Relaxed crystal structures

Ni3CdN (Pm-3m), relaxed in PBE:
{"group": "Pm-3m", "cell": {"a": 3.857}, "sites": [["Ni", "3c", 0, 0.5, 0.5], ["Cd", "1a", 0, 0, 0], ["N", "1b", 0.5, 0.5, 0.5]]}

Ca3AuN (Pm-3m), relaxed in PBE:
{"group": "Pm-3m", "cell": {"a": 4.837}, "sites": [["Ca", "3c", 0, 0.5, 0.5], ["Au", "1a", 0, 0, 0], ["N", "1b", 0.5, 0.5, 0.5]]}

Ca3SnO (Pm-3m), relaxed in PBE:
{"group": "Pm-3m", "cell": {"a": 4.844}, "sites": [["Ca", "3c", 0, 0.5, 0.5], ["Sn", "1a", 0, 0, 0], ["O", "1b", 0.5, 0.5, 0.5]]}

Ca3SbO (Pm-3m), relaxed in PBE:
{"group": "Pm-3m", "cell": {"a": 4.815}, "sites": [["Ca", "3c", 0, 0.5, 0.5], ["Sb", "1a", 0, 0, 0], ["O", "1b", 0.5, 0.5, 0.5]]}

Sr3SnO (Pm-3m), relaxed in PBE:
{"group": "Pm-3m", "cell": {"a": 5.173}, "sites": [["Sr", "3c", 0, 0.5, 0.5], ["Sn", "1a", 0, 0, 0], ["O", "1b", 0.5, 0.5, 0.5]]}

Ba3SnO (Pm-3m), relaxed in PBE:
{"group": "Pm-3m", "cell": {"a": 5.49}, "sites": [["Ba", "3c", 0, 0.5, 0.5], ["Sn", "1a", 0, 0, 0], ["O", "1b", 0.5, 0.5, 0.5]]}

Ba3PbO (Pm-3m), relaxed in PBE:
{"group": "Pm-3m", "cell": {"a": 5.518}, "sites": [["Ba", "3c", 0, 0.5, 0.5], ["Pb", "1a", 0, 0, 0], ["O", "1b", 0.5, 0.5, 0.5]]}

Ba3GeO (Pm-3m), relaxed in PBE:
{"group": "Pm-3m", "cell": {"a": 5.402}, "sites": [["Ba", "3c", 0, 0.5, 0.5], ["Ge", "1a", 0, 0, 0], ["O", "1b", 0.5, 0.5, 0.5]]}

Ba3SbN (Pm-3m), relaxed in PBE:
{"group": "Pm-3m", "cell": {"a": 5.526}, "sites": [["Ba", "3c", 0, 0.5, 0.5], ["Sb", "1a", 0, 0, 0], ["N", "1b", 0.5, 0.5, 0.5]]}

La3InC (Pm-3m), relaxed in PBE:
{"group": "Pm-3m", "cell": {"a": 5.245}, "sites": [["La", "3c", 0, 0.5, 0.5], ["In", "1a", 0, 0, 0], ["C", "1b", 0.5, 0.5, 0.5]]}

Ca3SiO (Pm-3m), relaxed in PBE:
{"group": "Pm-3m", "cell": {"a": 4.717}, "sites": [["Ca", "3c", 0, 0.5, 0.5], ["Si", "1a", 0, 0, 0], ["O", "1b", 0.5, 0.5, 0.5]]}
